Relaxed crystal structures

Ta2MoO6 (P-31m), relaxed in r2SCAN+U+rVV10:
{"group": "P-31m", "cell": {"a": 5.167, "c": 4.593}, "sites": [["Ta", "2c", "1/3", "2/3", 0], ["Mo", "1b", 0, 0, 0.5], ["O", "6k", 0.3444, 0, 0.2376]]}

MoB2O6 (Pmn21), relaxed in r2SCAN+U+rVV10:
{"group": "Pmn2_1", "cell": {"a": 12.77, "b": 3.82, "c": 4.206}, "sites": [["Mo", "2a", 0, 0.4181, 0.533], ["O", "2a", 0, 0.8711, 0.457], ["O", "2a", 0, 0.3962, 0.9367], ["B", "4b", 0.2135, 0.1122, 0.3225], ["O", "4b", 0.143, 0.3449, 0.4446], ["O", "4b", 0.2105, 0.0405, 0.0052]]}

MoB2O6 (Pmn21), relaxed in r2SCAN+U:
{"group": "Pmn2_1", "cell": {"a": 13.231, "b": 3.826, "c": 4.272}, "sites": [["Mo", "2a", 0, 0.379, 0.533], ["O", "2a", 0, 0.8314, 0.458], ["O", "2a", 0, 0.3572, 0.9296], ["B", "4b", 0.212, 0.0994, 0.3248], ["O", "4b", 0.1379, 0.3085, 0.4436], ["O", "4b", 0.2155, 0.0512, 0.0083]]}

MoB2O6 (P2/c), relaxed in r2SCAN+U+rVV10:
{"group": "P2/n", "cell": {"a": 8.307, "b": 4.122, "c": 6.106, "beta": 109.75}, "sites": [["Mo", "2e", 0.25, 0.2838, 0.25], ["O", "2e", 0.25, 0.6968, 0.25], ["O", "2f", 0.75, 0.1862, 0.25], ["B", "4g", 0.8914, 0.0623, 0.2159], ["O", "4g", 0.0467, 0.2, 0.322], ["O", "4g", 0.8737, 0.8082, 0.0621]]}

MoB2O6 (Pbcm), relaxed in r2SCAN+U+rVV10:
{"group": "Pbcm", "cell": {"a": 4.01, "b": 8.652, "c": 12.864}, "sites": [["Mo", "4c", 0.2624, 0.25, 0], ["O", "4c", 0.6878, 0.25, 0], ["O", "4d", -0.0481, 0.9579, 0.25], ["B", "8e", -0.0145, 1.0109, 0.1509], ["O", "8e", 0.1734, 0.1352, 0.1246], ["O", "8e", 0.8101, 0.9303, 0.0768]]}

MoSi2O7 (P2/c), relaxed in r2SCAN+U+rVV10:
{"group": "P2/c", "cell": {"a": 6.617, "b": 4.146, "c": 8.858, "beta": 96.49}, "sites": [["Mo", "2f", 0.5, 0.6985, 0.25], ["O", "2f", 0.5, 0.2889, 0.25], ["Si", "4g", 0.1678, -0.003, 0.9714], ["O", "4g", 0.2643, 0.2103, 0.8451], ["O", "4g", 0.3457, 0.7799, 0.0613], ["O", "4g", 0.0412, 0.2054, 0.0903]]}

MoO3 (P21/c), relaxed in r2SCAN+U+rVV10:
{"group": "P2_1/c", "cell": {"a": 5.24, "b": 5.007, "c": 7.697, "beta": 92.84}, "sites": [["Mo", "4e", 0.2412, 0.233, 0.2026], ["O", "4e", 0.0548, 0.5521, 0.3001], ["O", "4e", 0.2463, 0.1473, 0.4933], ["O", "4e", 0.4566, 0.5415, 0.7005]]}

MoB2O6 (P21), relaxed in r2SCAN+U+rVV10:
{"group": "P2_1", "cell": {"a": 4.718, "b": 11.508, "c": 4.061, "beta": 103.66}, "sites": [["Mo", "2a", 0.389, 0, 0.6296], ["O", "2a", 0.378, 0.0019, 0.2083], ["O", "2a", 0.9318, 0.259, 0.0071], ["B", "2a", -0.0467, 0.1621, -0.1746], ["B", "2a", 0.906, 0.8432, 0.8025], ["O", "2a", 0.1744, 0.1391, 0.671], ["O", "2a", 0.6188, 0.8629, -0.2178], ["O", "2a", 0.7315, 0.0835, -0.207], ["O", "2a", 0.0551, 0.9106, 0.6164]]}
